Relaxed structures: Ia-3 Gd2O3(110) on Cc Cu2SiSe3(010)

2 cells of Gd2O3(110) on 4 of Cu2SiSe3(010), with [001] along [10-1]; the film is strained by +2.7% and +0.8% in the plane and −1.1% along its normal. The learned potential PET-MAD placed the film on the substrate, for up to three pairs of terminations. DFT then relaxed up to 6 Å on each side of the interface, with the rest of the substrate held and the rest of the film rigid, and the same atoms of each slab alone.

The interface (64 Cu, 80 Gd, 120 O, 96 Se and 32 Si atoms), relaxed in r2SCAN+rVV10:
392
Lattice="8.761 6.3166 0 -9.0905 12.6333 0 0 0 53.76" pbc="T T F"
Se -2.178 5.409 6.687
Se 4.475 5.409 6.687
Se -6.723 11.726 6.687
Se -0.07 11.726 6.687
Se 0.068 2.44 6.845
Se -4.477 8.757 6.845
Se 2.176 8.757 6.845
Se -2.369 15.073 6.845
Si -1.809 3.396 7.542
Si -6.354 9.713 7.542
Si 0.299 9.713 7.542
Si -4.247 16.029 7.542
Cu -3.982 6.58 7.692
Cu 2.671 6.58 7.692
Cu -8.527 12.896 7.692
Cu -1.874 12.897 7.692
Cu -1.288 6.154 8.786
Cu 5.365 6.154 8.786
Se -1.146 8.614 8.839
Se 5.507 8.614 8.839
Cu -5.834 12.471 8.786
Cu 0.819 12.471 8.786
Se -5.691 14.931 8.839
Se 0.962 14.931 8.839
Cu 1.105 3.074 8.932
Cu -3.441 9.391 8.932
Cu 3.213 9.391 8.932
Cu -1.333 15.707 8.932
Se 1.075 5.5 9.058
Se -3.471 11.817 9.058
Se 3.182 11.817 9.058
Se -1.363 18.133 9.058
Cu 4.363 3.161 10.847
Cu -0.182 9.478 10.847
Cu 6.471 9.478 10.847
Cu 1.925 15.794 10.847
Se -2.266 5.552 10.901
Se 4.387 5.552 10.901
Si 2.21 6.156 10.875
Se -6.812 11.869 10.901
Se -0.159 11.869 10.901
Si -2.335 12.473 10.875
Si 4.318 12.473 10.875
Si -0.227 18.789 10.875
Se 0.008 2.242 10.955
Se -4.537 8.559 10.955
Se 2.116 8.559 10.955
Se -2.429 14.876 10.955
Se 1.055 5.404 12.799
Se -3.49 11.721 12.799
Se 3.163 11.721 12.799
Se -1.382 18.038 12.799
Si 1.179 3.006 12.87
Cu -1.218 6.314 12.894
Cu 5.435 6.314 12.894
Se -1.196 8.702 12.869
Se 5.457 8.702 12.869
Si -3.366 9.323 12.87
Si 3.287 9.323 12.87
Cu -5.763 12.631 12.894
Cu 0.89 12.631 12.894
Se -5.741 15.019 12.869
Se 0.912 15.019 12.869
Si -1.258 15.639 12.87
Se 0.04 2.358 14.708
Cu -4.49 6.3 14.743
Cu 2.163 6.3 14.743
Se -4.506 8.675 14.708
Se 2.147 8.675 14.708
Cu -9.036 12.616 14.743
Cu -2.383 12.616 14.743
Se -2.398 14.992 14.708
Cu -2.218 3.141 14.858
Se -2.233 5.517 14.893
Se 4.42 5.517 14.893
Cu -6.763 9.458 14.858
Cu -0.11 9.458 14.858
Se -6.778 11.833 14.893
Se -0.125 11.833 14.893
Cu -4.655 15.774 14.858
Cu 1.054 3.156 16.706
Se 1.076 5.544 16.732
Si -1.094 6.164 16.731
Si 5.559 6.164 16.731
Cu -3.491 9.473 16.706
Cu 3.162 9.473 16.706
Se -3.469 11.861 16.732
Se 3.184 11.861 16.732
Si -5.639 12.481 16.731
Si 1.014 12.481 16.731
Cu -1.383 15.789 16.706
Se -1.361 18.177 16.732
Se -1.218 8.563 16.802
Se 5.435 8.563 16.802
Se -5.763 14.879 16.802
Se 0.89 14.879 16.802
Se -2.272 5.404 18.642
Se 4.381 5.404 18.642
Se -6.817 11.721 18.642
Se -0.164 11.721 18.642
Se 0.023 2.386 18.711
Si -2.147 3.006 18.713
Cu -4.545 6.314 18.737
Cu 2.108 6.314 18.737
Se -4.523 8.702 18.711
Se 2.13 8.702 18.711
Si -6.693 9.323 18.713
Si -0.04 9.323 18.713
Cu -9.09 12.631 18.737
Cu -2.437 12.631 18.737
Se -2.415 15.019 18.711
Si -4.585 15.639 18.713
Cu -1.164 6.3 20.585
Cu 5.489 6.3 20.585
Se -1.179 8.675 20.551
Se 5.474 8.675 20.551
Cu -5.709 12.616 20.585
Cu 0.944 12.616 20.585
Se -5.724 14.992 20.551
Se 0.929 14.992 20.551
Cu 1.109 3.141 20.701
Se 1.093 5.517 20.736
Cu -3.437 9.458 20.701
Cu 3.216 9.458 20.701
Se -3.452 11.833 20.736
Se 3.201 11.833 20.736
Cu -1.329 15.774 20.701
Se -1.344 18.15 20.736
Cu -2.272 3.156 22.549
Cu -6.817 9.473 22.549
Cu -0.164 9.473 22.549
Cu -4.709 15.789 22.549
Se 0.001 2.246 22.644
Se -2.25 5.544 22.575
Se 4.403 5.544 22.575
Si -4.42 6.164 22.574
Si 2.233 6.164 22.574
Se -4.544 8.563 22.644
Se 2.109 8.563 22.644
Se -6.795 11.861 22.575
Se -0.142 11.861 22.575
Si -8.965 12.481 22.574
Si -2.312 12.481 22.574
Se -2.436 14.879 22.644
Se 1.027 5.404 24.462
Se -1.186 8.685 24.523
Si -3.343 9.323 24.533
Se -3.481 11.709 24.5
Se 3.141 11.71 24.473
Se -5.783 14.958 24.48
Se 0.911 14.961 24.512
Si -1.233 15.619 24.542
Se -1.386 18.03 24.467
Si 1.17 3.012 24.569
Cu -1.27 6.298 24.627
Cu 5.442 6.33 24.574
Se 5.469 8.71 24.55
Si 3.306 9.326 24.551
Cu -5.774 12.569 24.624
Cu 0.809 12.562 24.692
Cu -4.337 6.282 26.287
Cu 2.23 6.308 26.315
Se -4.543 8.632 26.315
Cu -9.001 12.677 26.339
Se -2.42 14.911 26.345
Se 0.003 2.403 26.448
Se 2.119 8.678 26.373
Cu -6.732 9.537 26.395
Cu -0.05 9.6 26.397
Cu -4.637 15.735 26.377
Se 4.425 5.443 26.526
Cu -2.399 12.527 26.506
Cu 6.452 9.388 26.627
Se -2.14 5.451 26.692
Se -6.792 11.878 26.669
Se -0.092 11.916 26.87
Se -1.433 18.12 28.212
Se 1.143 5.599 28.326
Se -1.221 8.632 28.255
Se 3.284 11.839 28.259
Cu -1.373 15.68 28.256
Cu 1.127 3.143 28.4
Si 5.5 6.182 28.376
Si -0.978 6.398 28.404
Cu -3.555 9.176 28.381
Se -3.625 11.658 28.392
Se -5.673 14.95 28.351
Se 1.019 15.01 28.38
Se 5.248 8.447 28.461
Cu 3.001 9.446 28.459
Si -5.653 12.69 28.481
Si 1.262 12.777 28.527
O 4.866 5.59 29.805
O -1.532 6.001 29.897
O -6.382 12.247 29.93
O 0.756 12.356 30.045
Gd 0.422 0.611 30.123
Gd 0.288 10.032 30.145
Gd -1.428 3.543 30.235
O -4.176 8.596 30.217
Gd -1.655 13.169 30.194
O -1.738 15.484 30.159
Gd 2.932 6.925 30.255
Gd -5.876 9.918 30.262
O 0.807 2.763 30.352
O 2.325 9.041 30.386
Gd -3.824 6.341 30.523
Gd -3.906 15.8 30.497
O 7.251 7.752 30.724
O -1.538 11.059 30.845
O -3.632 13.663 30.814
O 5.384 10.528 30.877
O 1.638 5.952 31.752
Gd -2.74 9.565 31.84
O 1.49 15.418 31.774
Gd 6.163 6.4 31.931
O -0.37 8.838 31.876
O -0.394 18.337 31.879
O 3.32 12.059 32.023
O 3.523 2.614 32.051
Gd -0.596 6.575 32.103
O 4.104 7.394 32.138
Gd 3.776 9.781 32.075
O -4.845 10.652 32.142
Gd -5.153 12.975 32.12
Gd -0.755 16.062 32.063
Gd 1.52 3.676 32.281
O -0.737 4.307 32.313
Gd 1.37 13.179 32.319
O -0.861 13.763 32.309
O -2.798 7.211 32.374
O -3.011 16.777 32.38
Gd 2.545 6.798 33.755
O 6.879 7.25 33.833
Gd -6.38 9.975 33.755
O -2.066 10.387 33.833
O -3.789 13.606 33.837
O 2.436 9.159 33.938
O 5.142 10.457 33.871
O 0.711 2.349 34.002
Gd -4.235 6.348 33.978
Gd 0.172 9.542 33.981
O 0.549 11.813 33.993
O -6.487 12.338 33.951
Gd -8.73 12.71 34.001
Gd -4.419 15.849 33.979
O 2.761 4.535 34.139
O 0.297 7.127 34.111
Gd -1.683 12.66 34.138
O 2.58 13.991 34.105
O 0.16 16.618 34.143
Gd -1.52 3.211 34.161
O -2.966 7.422 35.531
O -3.131 16.897 35.531
O 3.774 7.138 35.616
Gd 3.937 9.518 35.615
O -5.152 10.296 35.616
Gd -4.989 12.676 35.615
Gd 1.653 3.408 35.842
O -0.433 4.492 35.752
Gd 6.032 6.567 35.841
Gd -2.894 9.725 35.841
Gd 1.488 12.883 35.842
O -0.598 13.967 35.752
O 3.571 11.8 35.934
O -5.355 14.958 35.934
O 8.289 5.996 36.068
Gd -0.801 6.774 36.07
O -0.637 9.155 36.068
Gd -0.966 16.248 36.07
O 6.103 8.868 36.153
O -2.823 12.027 36.153
Gd 4.821 3.629 37.488
Gd -4.104 6.788 37.488
O 0.553 2.301 37.554
O 2.848 9.135 37.561
O 0.388 11.776 37.554
O -6.077 12.294 37.561
Gd -1.378 3.615 37.717
O 2.597 4.479 37.658
Gd 2.973 6.756 37.715
Gd -5.953 9.915 37.715
Gd -1.543 13.09 37.717
O 2.432 13.954 37.658
O 0.691 7.121 37.772
O 0.526 16.596 37.772
O -2.02 5.864 37.877
O 5.181 5.882 37.871
O -3.744 9.04 37.871
Gd 0.595 9.506 37.943
Gd -8.331 12.664 37.943
O -2.184 15.339 37.877
O 5.964 9.055 39.277
O -2.962 12.213 39.277
Gd 1.796 3.177 39.363
O 3.929 12.053 39.366
Gd 1.631 12.651 39.363
O -4.996 15.211 39.366
O 7.939 5.73 39.496
O -0.986 8.889 39.496
Gd -0.621 6.564 39.59
Gd 3.758 9.726 39.59
Gd -5.168 12.884 39.59
Gd -0.786 16.039 39.59
O -0.256 4.241 39.685
O -0.421 13.716 39.685
Gd 5.888 6.799 39.815
O 3.588 7.398 39.812
Gd -3.038 9.958 39.815
O -5.338 10.556 39.812
O 1.553 10.395 39.903
O -7.372 13.553 39.903
Gd -1.839 3.624 41.237
Gd -2.004 13.099 41.237
O 2.502 4.093 41.309
O 0.777 7.268 41.301
O 2.337 13.568 41.309
O 0.613 16.743 41.301
O -1.935 6.012 41.407
O -2.1 15.487 41.407
O 5.084 5.498 41.521
Gd -4.214 6.376 41.465
O -3.841 8.656 41.521
Gd 0.136 9.515 41.462
Gd -8.79 12.673 41.462
Gd -4.379 15.851 41.465
O 7.127 7.674 41.624
O 4.669 10.314 41.619
O -1.798 10.832 41.624
O -4.257 13.472 41.619
Gd 2.865 6.345 41.691
Gd -6.061 9.504 41.691
O -0.588 3.985 43.045
O 1.423 10.557 42.971
O -0.753 13.46 43.045
O -7.503 13.715 42.971
Gd -0.437 6.359 43.061
Gd -0.602 15.834 43.061
O 3.946 7.669 43.216
O -4.979 10.827 43.216
Gd 1.644 3.414 43.261
Gd 6.024 6.571 43.276
Gd -2.902 9.729 43.276
Gd 1.479 12.889 43.261
O -0.828 8.626 43.352
O -0.993 18.101 43.352
O 3.871 2.826 43.53
Gd 3.544 9.943 43.475
O 3.706 12.301 43.53
Gd -5.382 13.101 43.475
O 1.739 5.716 43.603
O 1.575 15.191 43.603
Gd 0.388 0.441 44.925
O -1.615 5.946 44.931
Gd 0.223 9.915 44.925
O -1.78 15.421 44.931
O 4.917 5.453 44.999
O 6.994 7.633 45.024
O -4.008 8.611 44.999
O -1.931 10.791 45.024
Gd -1.44 3.574 45.14
Gd -1.605 13.049 45.14
O 0.764 2.72 45.234
Gd 3.031 6.787 45.236
Gd -5.894 9.946 45.236
O 5.031 10.297 45.227
O 0.6 12.195 45.234
O -3.895 13.455 45.227
O 2.358 9.029 45.31
O -6.568 12.188 45.31
Gd -3.899 6.345 45.509
Gd -4.064 15.82 45.509
O 1.573 5.831 46.593
O -0.537 8.78 46.608
O 1.408 15.306 46.593
O -0.702 18.255 46.608
Gd 6.17 6.219 46.66
Gd -2.756 9.378 46.66
Gd -0.72 6.549 46.807
Gd 3.719 9.708 46.795
Gd -5.207 12.866 46.795
Gd -0.885 16.024 46.807
O 3.325 2.443 46.872
O 4.421 7.64 46.92
O -4.505 10.798 46.92
O 3.161 11.918 46.872
Gd 1.428 3.753 46.971
Gd 1.263 13.228 46.971
O -0.707 4.24 47.11
O -0.871 13.715 47.11
O -2.777 7.24 47.183
O -2.942 16.715 47.183

The strained slab of Ia-3 Gd2O3(110) alone (80 Gd and 120 O atoms), relaxed in r2SCAN+rVV10:
200
Lattice="8.761 6.3166 0 -9.0905 12.6333 0 0 0 30.24" pbc="T T F"
O -1.494 5.924 6.519
O -1.658 15.399 6.519
Gd 0.435 0.596 6.604
O 4.664 5.348 6.63
O -4.261 8.506 6.63
Gd 0.27 10.071 6.604
O 7.079 7.652 6.679
O -1.847 10.81 6.679
Gd -1.416 3.64 6.795
Gd 3.019 6.802 6.811
O 2.233 8.923 6.817
Gd -5.906 9.961 6.811
O -6.693 12.081 6.817
Gd -1.58 13.115 6.795
O 0.787 2.666 6.876
O 0.623 12.141 6.876
Gd -3.673 6.338 6.964
O 5.213 10.355 6.965
O -3.713 13.514 6.964
Gd -3.838 15.813 6.964
O 1.615 5.886 8.147
O 1.45 15.36 8.147
Gd 6.136 6.354 8.187
Gd -2.79 9.512 8.187
O -0.465 8.916 8.296
O -0.63 18.391 8.296
O 3.552 2.584 8.438
Gd 3.698 9.782 8.42
O 3.387 12.059 8.438
Gd -5.228 12.94 8.42
Gd -0.6 6.577 8.46
Gd -0.765 16.052 8.46
O 4.084 7.429 8.58
O -4.842 10.587 8.58
Gd 1.545 3.631 8.739
Gd 1.38 13.106 8.739
O -0.762 4.279 8.793
O -2.798 7.192 8.805
O -0.927 13.754 8.793
O -2.963 16.667 8.805
Gd 2.521 6.801 10.196
O 6.823 7.25 10.203
Gd -6.404 9.959 10.196
O -2.102 10.408 10.203
O 5.124 10.43 10.237
O -3.802 13.588 10.237
O 2.409 9.162 10.349
O -6.517 12.32 10.349
O 0.696 2.322 10.435
Gd -4.255 6.332 10.397
Gd 0.143 9.54 10.404
O 0.531 11.797 10.435
Gd -8.782 12.698 10.404
Gd -4.42 15.807 10.397
O 0.304 7.139 10.54
O 0.139 16.614 10.54
Gd -1.56 3.18 10.611
O 2.757 4.521 10.558
Gd -1.725 12.655 10.611
O 2.592 13.996 10.558
O -2.99 7.419 11.941
O -3.154 16.894 11.941
O 3.75 7.135 12.026
Gd 3.913 9.515 12.025
O -5.176 10.293 12.026
Gd -5.012 12.674 12.025
O -0.456 4.489 12.162
O -0.621 13.964 12.162
Gd 1.629 3.405 12.252
Gd 6.008 6.564 12.251
Gd -2.917 9.723 12.251
O 3.547 11.797 12.344
Gd 1.465 12.88 12.252
O -5.379 14.955 12.344
O 8.265 5.994 12.478
Gd -0.825 6.771 12.48
O -0.661 9.152 12.478
Gd -0.989 16.246 12.48
O 6.08 8.866 12.563
O -2.846 12.024 12.563
Gd 4.798 3.627 13.898
Gd -4.128 6.785 13.898
O 0.529 2.299 13.964
O 2.825 9.133 13.971
O 0.365 11.774 13.964
O -6.101 12.291 13.971
Gd -1.402 3.613 14.127
O 2.573 4.476 14.069
Gd 2.949 6.754 14.125
Gd -5.976 9.912 14.125
Gd -1.567 13.087 14.127
O 2.408 13.951 14.069
O 0.667 7.118 14.182
O 0.503 16.593 14.182
O -2.043 5.862 14.288
O 5.158 5.879 14.281
O -3.768 9.037 14.281
O -2.208 15.337 14.288
Gd 0.571 9.503 14.353
Gd -8.354 12.661 14.353
O 5.94 9.052 15.687
O -2.986 12.21 15.687
Gd 1.772 3.174 15.773
O 3.906 12.05 15.776
Gd 1.607 12.649 15.773
O -5.02 15.208 15.776
O 7.916 5.728 15.907
O -1.01 8.886 15.907
Gd -0.645 6.562 16
Gd 3.734 9.723 16
Gd -5.192 12.881 16
Gd -0.809 16.037 16
O -0.279 4.239 16.095
O -0.444 13.714 16.095
Gd 5.864 6.797 16.225
O 3.565 7.395 16.222
Gd -3.062 9.955 16.225
O -5.361 10.554 16.222
O 1.53 10.392 16.313
O -7.396 13.55 16.313
Gd -1.863 3.621 17.647
Gd -2.027 13.096 17.647
O 2.478 4.091 17.719
O 0.754 7.265 17.711
O 2.313 13.566 17.719
O 0.589 16.74 17.711
O -1.958 6.009 17.818
O -2.123 15.484 17.818
O 5.061 5.495 17.931
Gd -4.237 6.373 17.875
O -3.865 8.654 17.931
Gd 0.112 9.512 17.872
Gd -8.814 12.67 17.872
Gd -4.402 15.848 17.875
O 7.104 7.671 18.035
O 4.645 10.311 18.029
O -1.822 10.829 18.035
O -4.281 13.469 18.029
Gd 2.841 6.343 18.101
Gd -6.084 9.501 18.101
O 1.399 10.554 19.381
O -7.526 13.712 19.381
O -0.611 3.983 19.455
Gd -0.46 6.356 19.471
O -0.776 13.458 19.455
Gd -0.625 15.831 19.471
O 3.923 7.666 19.626
O -5.003 10.825 19.626
Gd 1.62 3.412 19.672
Gd 6 6.568 19.687
Gd -2.926 9.726 19.687
Gd 1.456 12.886 19.672
O -0.851 8.624 19.763
O -1.016 18.099 19.763
O 3.848 2.823 19.94
Gd 3.52 9.94 19.885
O 3.683 12.298 19.94
Gd -5.405 13.098 19.885
O 1.716 5.714 20.014
O 1.551 15.189 20.014
Gd 0.364 0.438 21.335
O -1.638 5.943 21.341
Gd 0.199 9.913 21.335
O -1.803 15.418 21.341
O 4.894 5.45 21.409
O 6.971 7.63 21.434
O -4.032 8.608 21.409
O -1.955 10.788 21.434
O 0.741 2.717 21.645
Gd -1.464 3.571 21.55
Gd 3.008 6.785 21.646
Gd -5.918 9.943 21.646
O 5.007 10.294 21.637
O 0.576 12.192 21.645
Gd -1.628 13.046 21.55
O -3.918 13.453 21.637
O 2.334 9.027 21.72
O -6.591 12.185 21.72
Gd -3.923 6.343 21.919
Gd -4.087 15.817 21.919
O 1.549 5.828 23.003
O -0.561 8.778 23.018
O 1.384 15.303 23.003
O -0.725 18.253 23.018
Gd 6.146 6.217 23.07
Gd -2.779 9.375 23.07
Gd -0.744 6.547 23.218
Gd 3.695 9.705 23.205
Gd -5.23 12.863 23.205
Gd -0.909 16.022 23.218
O 3.302 2.44 23.282
O 4.398 7.637 23.331
O -4.528 10.795 23.331
O 3.137 11.915 23.282
Gd 1.404 3.751 23.381
Gd 1.239 13.226 23.381
O -0.73 4.238 23.52
O -0.895 13.713 23.52
O -2.801 7.238 23.593
O -2.965 16.712 23.593
